Relaxed structures from a DFT study of interstitial H near the interface of amorphous Al2O3 on amorphous In3GaZn2O8

They can include metastable forms and reference structures, such as a clean host or a free molecule. Learned potentials proposed many of the starting structures, and made any amorphous part.

A periodic cell (Al52Ga10HIn30O158Zn20, charge -1), relaxed in r2SCAN:
271
Lattice="11 0 0 0 11 0 0 0 26.1985" pbc="T T T"
O 7.551 9.479 0.238
O 0.339 10.075 0.195
In 8.241 3.518 0.398
In 2.56 3.734 0.649
O 5.544 7.171 0.624
Zn 6.953 0.247 0.801
Zn 3.607 0.332 0.766
O 9.234 5.178 0.998
Ga 5.735 5.277 1.047
O 5.978 3.186 1.144
In 3.462 7.45 1.096
O 1.312 7.735 1.141
In 9.405 9.105 1.082
O 3.86 5.212 1.416
In 0.099 6.022 1.41
Zn 0.048 2.376 1.63
O 9.176 2.226 1.7
O 3.281 9.669 1.73
O 3.3 2.02 1.912
Zn 1.344 9.725 1.95
O 1.044 3.943 2.252
O 5.871 0.102 2.413
O 9.464 7.474 2.391
O 0.872 0.767 2.586
O 8.875 10.51 2.578
O 6.542 5.63 2.744
Zn 8.477 5.705 2.72
In 5.345 2.106 2.792
O 3.936 7.253 3.151
Zn 4.15 5.179 3.429
Ga 2.36 1.518 3.481
Zn 8.88 2.705 3.533
Ga 10.332 0.056 3.562
O 0.595 6.482 3.585
O 0.263 9.409 3.62
In 4.3 9.434 3.563
O 7.17 1.95 3.937
O 9.458 4.483 4.001
Ga 10.22 7.703 4.104
O 4.737 3.512 4.199
O 6.177 8.91 4.193
In 7.286 10.69 4.153
O 3.594 0.36 4.266
In 0.673 4.404 4.297
Zn 2.33 7.096 4.3
O 10.057 1.502 4.614
In 6.458 6.873 4.576
O 2.675 5.26 4.819
O 1.796 2.558 4.891
O 8.573 7.113 4.994
O 2.966 8.704 5.21
Zn 1.202 9.464 5.366
O 8.907 10.16 5.545
In 6.327 2.857 5.636
O 6.894 4.971 5.667
O 10.883 8.055 5.873
O 6.391 0.473 5.995
Zn 4.35 0.471 6.051
In 8.993 4.94 6.07
In 3.153 3.881 6.225
O 5.141 6.863 6.21
O 0.141 4.816 6.272
In 9.201 1.023 6.505
Zn 1.185 1.593 6.539
O 4.527 2.345 6.615
O 8.139 2.921 6.755
In 8.944 8.384 6.837
O 1.119 10.654 6.828
Zn 0.423 6.521 7.06
In 3.908 8.203 7.113
Zn 5.894 5.457 7.304
O 10.621 2.058 7.506
O 9.404 6.381 7.648
O 4.346 10.249 7.582
O 2.143 2.811 7.764
O 1.806 7.702 7.822
O 7.204 8.691 7.907
O 4.189 4.687 8.037
In 6.486 10.719 8.007
Ga 0.958 9.446 8.184
O 8.406 0.538 8.419
In 4.001 2.473 8.721
O 10.21 9.104 8.764
O 5.967 1.681 8.936
In 7.794 2.762 8.866
O 6.855 4.813 8.892
In 0.418 2.94 9.172
O 4.479 7.916 9.16
Zn 8.677 5.554 9.254
O 1.937 9.554 9.723
O 9.462 3.813 9.756
Zn 2.216 7.533 9.817
In 6.582 8.082 9.833
In 4.016 10.063 9.844
O 3.262 1.002 10.011
In 4.736 5.27 9.999
O 6.145 10.126 10.134
In 9.293 0.117 10.253
Ga 10.1 8.056 10.334
O 10.991 1.229 10.369
O 1.791 3.847 10.418
O 8.481 7.143 10.402
O 4.603 3.291 10.686
O 0.478 6.938 10.667
Zn 1.589 0.268 10.935
Zn 5.94 1.665 10.928
O 7.965 1.706 10.905
O 3.159 6.38 11.029
O 5.988 6.463 11.155
O 9.664 9.464 11.526
Ga 2.982 2.923 11.585
In 9.197 3.022 11.916
In 1.376 5.409 11.909
O 3.86 9.511 11.965
H 1.187 10.103 12.088
Zn 7.804 6.44 12.19
In 4.492 7.468 12.316
O 2.207 1.503 12.405
O 10.8 4.091 12.507
O 5.38 1.2 12.677
O 7.945 4.579 12.7
O 6.293 8.502 12.731
O 2.948 4.29 12.823
Zn 5.538 10.299 12.781
O 10.023 1.452 13.288
Ga 9.899 8.941 13.305
In 2.321 9.498 13.492
Ga 0.855 1.481 13.596
O 8.716 7.514 13.576
O 0.544 8.351 13.842
O 3.333 7.568 13.973
O 0.912 5.669 14.141
Ga 5.901 1.993 14.214
Al 10.946 4.243 14.243
O 5.636 3.844 14.277
Al 7.434 4.202 14.335
Zn 3.824 4.492 14.409
O 7.705 2.418 14.495
O 1.256 0.004 14.593
In 7.155 8.544 14.612
O 6.347 10.492 14.675
O 0.937 2.902 14.768
O 9.359 9.921 14.824
Al 0.716 7.103 15.05
In 9.177 1.08 15.209
O 9.489 4.452 15.258
O 7.26 5.67 15.419
O 3.04 9.428 15.659
Al 3.609 7.696 15.802
O 4.027 5.814 15.893
O 5.607 7.71 15.938
O 5.249 1.581 15.954
Al 8.936 6.002 16.033
O 10.186 7.262 15.974
Al 1.81 10.559 16.221
Al 6.151 0.078 16.301
O 3.014 3.556 16.285
O 1.922 6.942 16.29
Al 9.747 8.987 16.331
Al 5.728 5.894 16.422
Al 1.234 2.656 16.522
O 10.398 2.065 16.718
Al 2.374 5.229 16.694
O 8.057 8.482 16.653
O 7.839 0.405 16.795
O 2.082 1.161 16.883
O 0.273 9.759 16.932
Al 4.533 2.887 16.956
O 0.661 4.35 17.046
Al 9.759 3.642 17.294
O 5.695 4.219 17.251
O 5.485 9.879 17.406
Al 6.5 8.303 17.5
O 8.865 5.225 17.634
O 8.016 2.925 17.778
O 3.863 7.789 17.872
O 6.578 6.45 17.984
Al 7.233 4.481 18.127
O 2.581 10.287 18.236
Al 7.908 1.275 18.326
Al 4.071 9.439 18.349
O 4.195 2.065 18.461
O 2.549 5.332 18.453
Al 2.536 1.161 18.706
Al 0.823 9.661 18.659
O 1.426 2.607 18.792
Al 2.688 7.003 18.927
Al 1.081 4.41 19.049
O 10.185 3.536 19.133
O 6.46 0.663 19.163
O 1.308 8.045 19.163
O 6.797 8.595 19.256
O 10.127 9.139 19.263
O 9.302 0.936 19.367
O 0.029 5.805 19.437
Al 10.864 1.901 19.501
O 0.759 0.247 19.551
Al 7.184 6.863 19.698
O 7.455 4.779 19.88
Al 9.411 5.081 19.891
Al 10.638 7.485 19.898
Al 5.057 1.603 19.968
O 8.896 6.855 20.031
O 4.509 9.42 20.145
Al 6.357 10.058 20.279
Al 9.456 10.403 20.253
O 3.322 0.941 20.411
O 3.398 6.838 20.541
O 1.807 4.354 20.89
O 5.903 6.452 20.881
O 5.883 2.889 20.971
O 7.948 10.259 21.067
O 0.409 1.947 21.257
Al 6.112 4.692 21.311
Al 4.792 7.826 21.289
Al 0.927 0.235 21.445
O 5.545 0.423 21.382
O 2.054 9.868 21.546
Al 3.767 10.541 21.476
O 9.806 4.676 21.592
Al 2.911 5.542 21.623
O 0.115 7.48 21.617
O 10.387 10.446 21.733
O 6.13 8.84 21.98
Al 1.342 3.136 22.074
O 4.329 4.624 22.201
Al 6.481 1.731 22.297
Al 1.671 8.191 22.379
Al 0.071 5.791 22.491
O 3.59 8.296 22.588
Al 7.527 9.613 22.65
O 8.146 2.32 22.677
O 7.154 4.885 22.826
O 1.847 6.335 22.79
O 2.733 2.452 23
Al 8.802 4.133 22.955
O 0.595 4.073 23.322
O 3.956 10.946 23.291
O 0.991 0.456 23.43
Al 10.417 10.022 23.423
Al 4.113 3.442 23.508
O 8.944 8.924 23.465
O 7.001 0.112 23.565
O 5.559 2.428 23.682
O 9.771 5.91 23.739
Al 2.627 0.896 23.876
O 0.716 8.837 23.854
O 4.958 6.438 24.105
Al 8.521 1.529 24.247
Al 6.512 5.773 24.237
Al 4.102 7.912 24.212
Al 5.385 10.807 24.343
Al 9.202 7.398 24.406
O 9.804 0.339 24.561
O 9.315 3.377 24.589
O 7.51 7.128 24.841
O 5.343 9.106 24.822
Al 0.046 3.854 24.961
Al 0.51 0.614 25.349
O 3.977 3.399 25.294
O 2.776 8.05 25.343
O 2.331 0.634 25.554
O 7.436 1.794 25.642
Al 5.657 2.593 25.586
O 6.564 4.614 25.576
Al 0.983 8.418 25.615
O 5.164 0.772 25.82
O 10.227 7.779 25.783
Al 6.51 8.223 25.831
O 0.429 2.333 25.857
O 1.004 4.955 25.96

A periodic cell (Al52Ga10HIn30O158Zn20, net moment 1 μB), relaxed in r2SCAN:
271
Lattice="11 0 0 0 11 0 0 0 26.1985" pbc="T T T"
O 7.546 9.478 0.247
O 0.338 10.073 0.206
In 8.243 3.519 0.402
In 2.562 3.747 0.647
O 5.547 7.168 0.628
Zn 6.941 0.242 0.808
Zn 3.602 0.34 0.772
O 9.232 5.182 1.01
Ga 5.737 5.277 1.051
In 3.47 7.456 1.103
In 9.401 9.109 1.085
O 5.981 3.193 1.152
O 1.318 7.736 1.155
O 3.861 5.22 1.422
In 0.097 6.03 1.419
Zn 0.053 2.411 1.627
O 9.184 2.236 1.709
O 3.281 9.675 1.737
O 3.302 2.035 1.913
Zn 1.346 9.72 1.955
O 1.046 3.971 2.266
O 5.862 0.108 2.428
O 9.459 7.488 2.409
O 0.875 0.787 2.569
O 8.868 10.518 2.577
Zn 8.471 5.723 2.722
In 5.343 2.117 2.795
O 6.536 5.635 2.757
O 3.944 7.265 3.164
Zn 4.142 5.188 3.425
Ga 10.338 0.087 3.521
Ga 2.353 1.538 3.474
Zn 8.88 2.727 3.534
O 0.589 6.508 3.611
O 0.259 9.435 3.632
In 4.3 9.454 3.565
O 7.173 1.966 3.938
O 9.455 4.503 4.014
Ga 10.213 7.73 4.119
In 7.282 10.699 4.15
O 4.728 3.523 4.206
O 6.169 8.922 4.212
O 3.57 0.372 4.272
In 0.668 4.432 4.311
Zn 2.329 7.119 4.298
O 10.059 1.507 4.606
In 6.439 6.886 4.578
O 2.675 5.285 4.83
O 1.79 2.578 4.887
O 8.562 7.129 5.013
O 2.964 8.72 5.222
Zn 1.198 9.49 5.373
In 6.329 2.879 5.628
O 8.871 10.164 5.569
O 6.878 4.994 5.682
O 10.869 8.093 5.899
Zn 4.334 0.501 6.043
O 6.367 0.487 5.984
In 8.984 4.979 6.069
In 3.16 3.89 6.207
O 0.134 4.843 6.296
O 5.165 6.912 6.261
In 9.187 1.043 6.479
Zn 1.185 1.6 6.521
O 4.535 2.371 6.619
O 8.142 2.945 6.749
In 8.906 8.402 6.841
O 1.169 10.666 6.853
Zn 0.412 6.559 7.066
In 3.907 8.248 7.119
Zn 5.885 5.471 7.319
O 10.623 2.032 7.504
O 4.324 10.294 7.6
O 2.146 2.824 7.745
O 9.391 6.417 7.663
O 1.803 7.753 7.857
O 7.191 8.724 7.97
In 6.467 10.745 7.991
O 4.19 4.708 8.069
Ga 0.948 9.472 8.203
O 8.39 0.549 8.386
In 4.007 2.519 8.711
O 10.201 9.155 8.799
O 5.96 1.691 8.926
In 7.799 2.76 8.852
O 6.851 4.812 8.915
In 0.419 2.973 9.133
O 4.416 8.012 9.219
Zn 8.669 5.568 9.254
O 9.466 3.82 9.728
Zn 2.285 7.512 9.808
O 1.886 9.609 9.794
In 4.001 10.105 9.841
In 6.582 8.145 9.897
O 3.231 1.052 10.014
In 4.821 5.218 10.037
In 9.323 0.079 10.173
O 6.109 10.193 10.173
O 10.979 1.254 10.345
Ga 10.144 8.04 10.334
O 1.843 3.788 10.395
O 8.505 7.17 10.405
O 0.531 6.921 10.63
O 4.644 3.254 10.706
Zn 1.591 0.316 10.847
Zn 5.986 1.613 10.921
O 7.99 1.659 10.874
O 3.204 6.33 11.042
O 6.015 6.492 11.159
O 9.776 9.481 11.521
Ga 3.015 2.835 11.565
In 9.216 2.973 11.878
In 1.414 5.349 11.86
O 3.754 9.55 11.999
H 0.987 10.245 11.985
Zn 7.855 6.391 12.153
In 4.486 7.482 12.298
O 2.168 1.406 12.381
O 10.845 4.013 12.437
O 7.943 4.536 12.616
O 5.339 1.23 12.678
O 6.247 8.57 12.687
O 2.925 4.166 12.841
Zn 5.51 10.343 12.802
O 10.018 1.41 13.289
Ga 9.894 8.952 13.305
O 8.687 7.545 13.521
Ga 0.834 1.463 13.609
In 2.408 9.476 13.607
O 0.587 8.375 13.759
O 0.892 5.677 14.036
O 3.376 7.544 13.992
Ga 5.891 2.045 14.204
Al 10.945 4.234 14.167
O 5.671 3.89 14.252
Al 7.512 4.216 14.298
Zn 3.846 4.5 14.388
O 7.702 2.414 14.465
In 7.121 8.518 14.59
O 1.3 10.976 14.582
O 0.926 2.9 14.747
O 6.338 10.469 14.674
O 9.384 9.923 14.821
Al 0.729 7.097 14.974
O 9.431 4.497 15.053
In 9.144 1.077 15.209
O 7.26 5.705 15.364
O 3.046 9.402 15.694
Al 3.622 7.659 15.839
O 5.238 1.582 15.931
O 4.033 5.789 15.903
O 10.19 7.261 15.886
O 5.603 7.698 15.939
Al 8.949 5.983 15.963
O 1.91 6.907 16.234
Al 6.136 0.074 16.294
O 2.999 3.543 16.287
Al 9.748 8.972 16.319
Al 1.813 10.541 16.264
Al 5.749 5.872 16.399
Al 1.218 2.658 16.507
O 8.06 8.476 16.631
O 10.379 2.072 16.693
Al 2.364 5.211 16.696
O 7.822 0.403 16.792
O 2.052 1.159 16.882
O 0.271 9.741 16.936
Al 4.528 2.881 16.955
O 0.633 4.335 17.039
O 5.716 4.199 17.227
Al 9.761 3.599 17.382
O 5.479 9.865 17.397
O 8.87 5.182 17.545
Al 6.514 8.294 17.493
O 8.022 2.902 17.819
O 3.841 7.774 17.864
O 6.596 6.431 17.969
Al 7.245 4.472 18.117
O 2.575 10.277 18.217
Al 7.901 1.246 18.341
Al 4.07 9.426 18.35
O 4.192 2.053 18.456
O 2.534 5.325 18.451
Al 2.528 1.156 18.713
Al 0.816 9.646 18.673
O 1.415 2.6 18.807
Al 2.688 6.988 18.945
Al 1.086 4.4 19.079
O 6.452 0.637 19.167
O 10.179 3.519 19.179
O 1.307 8.028 19.164
O 6.799 8.579 19.249
O 10.129 9.123 19.275
O 9.309 0.913 19.369
O 0.018 5.785 19.447
Al 10.867 1.881 19.537
O 0.769 0.235 19.561
Al 7.186 6.847 19.693
O 7.473 4.774 19.872
Al 9.41 5.069 19.948
Al 10.639 7.47 19.91
Al 5.056 1.586 19.97
O 8.898 6.842 20.037
O 4.505 9.402 20.143
Al 6.354 10.036 20.288
Al 9.454 10.384 20.267
O 3.326 0.923 20.407
O 3.401 6.82 20.549
O 1.811 4.345 20.901
O 5.903 6.434 20.873
O 5.889 2.876 20.968
O 7.945 10.247 21.074
O 0.413 1.933 21.278
Al 6.11 4.678 21.317
Al 4.796 7.808 21.297
O 5.543 0.408 21.388
Al 0.929 0.22 21.467
Al 3.768 10.525 21.484
O 9.811 4.664 21.63
Al 2.915 5.531 21.642
O 0.122 7.462 21.626
O 2.054 9.854 21.55
O 10.386 10.433 21.744
O 6.135 8.826 21.974
Al 1.347 3.126 22.09
O 4.334 4.609 22.206
Al 6.481 1.717 22.302
Al 1.673 8.182 22.392
Al 0.081 5.783 22.524
O 3.595 8.292 22.59
O 8.145 2.309 22.688
Al 7.526 9.601 22.659
O 7.155 4.877 22.829
O 1.857 6.33 22.807
O 2.739 2.438 23.006
Al 8.792 4.111 22.974
O 0.611 4.07 23.337
O 3.955 10.935 23.298
O 0.992 0.443 23.438
Al 10.417 10.014 23.437
Al 4.116 3.43 23.514
O 8.944 8.916 23.476
O 7.002 0.103 23.573
O 5.561 2.414 23.688
O 9.787 5.904 23.771
Al 2.627 0.884 23.884
O 0.714 8.826 23.864
O 4.961 6.437 24.099
Al 6.514 5.769 24.24
Al 4.104 7.91 24.217
Al 8.514 1.512 24.259
Al 9.206 7.393 24.424
Al 5.384 10.806 24.352
O 9.805 0.332 24.574
O 9.315 3.369 24.6
O 7.512 7.123 24.848
O 5.347 9.102 24.823
Al 0.045 3.86 24.969
O 3.982 3.399 25.299
Al 0.509 0.614 25.363
O 2.779 8.05 25.35
O 2.329 0.632 25.562
Al 5.661 2.593 25.593
O 6.566 4.61 25.578
Al 0.986 8.415 25.625
O 7.435 1.79 25.654
O 5.165 0.77 25.83
O 10.229 7.776 25.802
Al 6.512 8.22 25.834
O 0.433 2.338 25.862
O 1.001 4.961 25.97

A periodic cell (Al52Ga10HIn30O158Zn20, charge +1), relaxed in r2SCAN:
271
Lattice="11 0 0 0 11 0 0 0 26.1985" pbc="T T T"
O 0.375 10.137 0.206
In 8.293 3.529 0.305
O 7.528 9.46 0.26
In 2.521 3.736 0.596
O 5.561 7.114 0.61
Zn 6.916 0.22 0.849
Zn 3.579 0.372 0.792
Ga 5.714 5.222 1.047
O 9.265 5.203 0.974
In 3.493 7.452 1.111
In 9.401 9.177 1.098
O 5.947 3.182 1.152
O 1.35 7.78 1.2
O 3.832 5.203 1.412
In 0.11 6.079 1.432
Zn 0.019 2.503 1.585
O 9.153 2.29 1.706
O 3.273 9.693 1.736
O 3.261 2.069 1.93
Zn 1.335 9.776 1.961
O 1.03 4.012 2.301
O 9.397 7.539 2.415
O 5.802 0.138 2.453
O 0.815 0.855 2.547
O 8.802 10.604 2.542
Zn 8.441 5.765 2.642
O 6.524 5.604 2.744
In 5.296 2.153 2.802
O 3.956 7.248 3.183
Zn 4.023 5.155 3.397
Ga 10.28 0.172 3.478
Ga 2.273 1.602 3.476
Zn 8.805 2.814 3.498
O 0.526 6.553 3.636
O 0.185 9.503 3.608
In 4.25 9.496 3.573
O 7.135 2.014 3.956
O 9.396 4.572 4.005
Ga 10.144 7.781 4.109
In 7.203 10.731 4.129
O 4.639 3.527 4.232
O 6.113 8.94 4.215
O 3.441 0.386 4.269
In 0.579 4.46 4.331
Zn 2.289 7.14 4.26
In 6.317 6.882 4.503
O 10.046 1.601 4.588
O 2.584 5.309 4.832
O 1.699 2.589 4.941
O 8.462 7.164 5.007
O 2.903 8.731 5.194
Zn 1.141 9.524 5.327
O 8.808 10.232 5.498
In 6.257 2.884 5.649
O 6.771 5.005 5.678
O 6.206 0.52 5.922
O 10.778 8.167 5.892
Zn 4.18 0.538 6.033
In 8.877 5.099 6.029
In 3.094 3.904 6.176
O 5.103 6.957 6.245
O 0.017 4.86 6.342
In 9.12 1.143 6.381
Zn 1.122 1.576 6.59
O 4.434 2.397 6.644
O 8.15 3.03 6.73
In 8.759 8.479 6.761
O 1.275 10.659 6.834
Zn 0.316 6.625 7.035
In 3.851 8.291 7.09
Zn 5.795 5.524 7.304
O 4.194 10.325 7.602
O 2.014 2.904 7.735
O 9.322 6.556 7.652
O 10.582 1.601 7.841
O 1.745 7.801 7.867
In 6.29 10.788 7.946
O 7.096 8.777 7.985
O 8.186 0.555 8.142
O 4.13 4.753 8.102
Ga 0.978 9.522 8.212
In 3.945 2.616 8.728
In 7.712 2.879 8.819
O 10.186 9.309 8.827
O 5.911 1.775 8.862
O 6.818 4.897 8.892
In 0.387 3.152 9.113
Zn 8.629 5.669 9.222
O 4.305 8.062 9.23
In 9.572 0.352 9.565
O 9.47 3.931 9.597
Zn 2.338 7.423 9.753
In 6.559 8.251 9.944
O 1.713 9.76 9.903
In 3.882 10.105 9.888
O 3.284 1.101 9.975
In 4.859 5.208 10.071
Ga 10.194 8.022 10.236
O 5.99 10.282 10.167
O 1.919 3.757 10.401
O 8.524 7.289 10.415
O 0.562 6.883 10.528
O 10.898 1.502 10.561
Zn 1.565 0.611 10.683
O 8.057 1.679 10.666
O 4.688 3.259 10.737
Zn 6.041 1.503 10.84
O 3.234 6.312 11.077
O 6.052 6.533 11.127
H 0.082 9.791 11.506
Ga 3.092 2.81 11.63
O 10.174 9.458 11.6
In 9.287 2.841 11.852
In 1.458 5.314 11.857
O 3.74 9.529 12.021
Zn 7.909 6.344 12.105
In 4.519 7.479 12.309
O 2.199 1.344 12.377
O 10.87 3.984 12.389
O 7.989 4.489 12.539
O 5.399 1.236 12.641
O 6.283 8.593 12.642
Zn 5.542 10.355 12.792
O 2.944 4.137 12.888
O 10.075 1.377 13.34
Ga 9.992 8.87 13.426
O 8.71 7.563 13.453
Ga 0.898 1.442 13.641
In 2.534 9.46 13.703
O 0.71 8.353 13.778
O 0.902 5.665 13.993
O 3.471 7.517 14.038
Al 10.968 4.208 14.119
Ga 5.928 2.057 14.177
O 5.724 3.9 14.219
Al 7.578 4.21 14.243
O 7.743 2.399 14.429
Zn 3.903 4.516 14.401
In 7.139 8.484 14.578
O 1.361 10.938 14.596
O 6.356 10.427 14.67
O 0.953 2.897 14.755
O 9.443 9.899 14.858
O 9.446 4.503 14.959
Al 0.79 7.054 14.982
In 9.167 1.072 15.234
O 7.301 5.711 15.322
O 10.222 7.242 15.848
O 3.09 9.368 15.762
O 5.269 1.567 15.899
O 4.086 5.754 15.943
Al 8.992 5.94 15.936
Al 3.679 7.62 15.892
O 5.646 7.673 15.954
O 1.955 6.854 16.244
Al 6.155 0.052 16.283
O 3.029 3.512 16.305
Al 1.84 10.511 16.307
Al 5.813 5.839 16.398
Al 9.781 8.941 16.359
Al 1.24 2.643 16.517
O 8.093 8.454 16.632
O 10.404 2.061 16.71
Al 2.409 5.17 16.732
O 7.837 0.389 16.796
O 2.058 1.137 16.902
Al 4.567 2.85 16.952
O 0.303 9.705 16.97
O 0.661 4.308 17.081
O 5.774 4.158 17.215
O 5.511 9.846 17.401
Al 9.796 3.558 17.46
O 8.9 5.13 17.503
Al 6.553 8.274 17.501
O 8.06 2.859 17.869
O 3.877 7.75 17.881
O 6.645 6.398 17.972
Al 7.289 4.436 18.129
O 2.6 10.251 18.236
Al 7.925 1.2 18.366
O 4.225 2.007 18.444
Al 4.106 9.408 18.365
O 2.568 5.3 18.481
Al 2.549 1.13 18.731
Al 0.847 9.616 18.712
O 1.437 2.572 18.843
Al 2.728 6.965 18.967
Al 1.123 4.373 19.116
O 6.482 0.587 19.198
O 10.196 3.491 19.249
O 1.337 7.991 19.184
O 6.838 8.551 19.256
O 10.161 9.089 19.306
O 9.337 0.871 19.39
O 0.039 5.744 19.5
O 0.797 0.208 19.594
Al 10.894 1.847 19.573
Al 7.223 6.82 19.699
O 7.515 4.742 19.886
Al 10.674 7.437 19.947
Al 5.074 1.534 19.959
Al 9.438 5.044 20.037
O 8.928 6.816 20.071
O 4.54 9.371 20.158
Al 6.387 9.99 20.321
Al 9.482 10.348 20.301
O 3.368 0.878 20.409
O 3.447 6.795 20.562
O 5.901 2.845 20.942
O 1.849 4.319 20.91
O 5.936 6.403 20.87
O 7.975 10.207 21.112
O 0.427 1.913 21.312
Al 6.114 4.653 21.308
Al 4.83 7.774 21.312
O 5.565 0.365 21.422
Al 0.944 0.201 21.502
Al 3.786 10.478 21.514
Al 2.955 5.505 21.645
O 2.069 9.837 21.573
O 9.786 4.674 21.744
O 0.162 7.43 21.659
O 10.409 10.405 21.778
O 6.177 8.776 21.98
Al 1.39 3.101 22.103
O 4.369 4.571 22.197
Al 6.44 1.707 22.27
Al 1.71 8.166 22.419
Al 0.165 5.771 22.585
O 3.638 8.307 22.595
O 8.131 2.158 22.694
Al 7.573 9.513 22.683
O 7.166 4.792 22.818
O 1.942 6.332 22.817
Al 8.723 3.887 22.916
O 2.784 2.393 22.979
O 0.71 4.079 23.337
O 3.963 10.905 23.337
O 1.002 0.429 23.472
Al 4.135 3.402 23.511
O 9.001 8.864 23.504
Al 10.466 9.989 23.475
O 5.577 2.372 23.686
O 7.038 10.991 23.653
Al 2.642 0.877 23.908
O 0.76 8.809 23.894
O 10.127 5.953 24.006
O 5.02 6.418 24.05
Al 8.36 1.242 24.247
Al 6.559 5.724 24.228
Al 4.126 7.867 24.219
Al 5.383 10.747 24.392
Al 9.298 7.374 24.499
O 9.801 0.296 24.594
O 9.291 3.488 24.562
O 7.579 7.065 24.849
O 5.369 9.046 24.835
Al 10.977 4.103 24.922
O 3.995 3.391 25.287
Al 0.492 0.715 25.37
O 2.81 8.034 25.365
O 2.318 0.758 25.593
Al 5.66 2.575 25.603
O 6.565 4.566 25.567
O 7.431 1.759 25.664
Al 1.022 8.448 25.662
O 5.16 0.744 25.847
O 0.382 2.467 25.828
Al 6.547 8.163 25.832
O 10.254 7.849 25.89
O 1.044 5.045 25.996
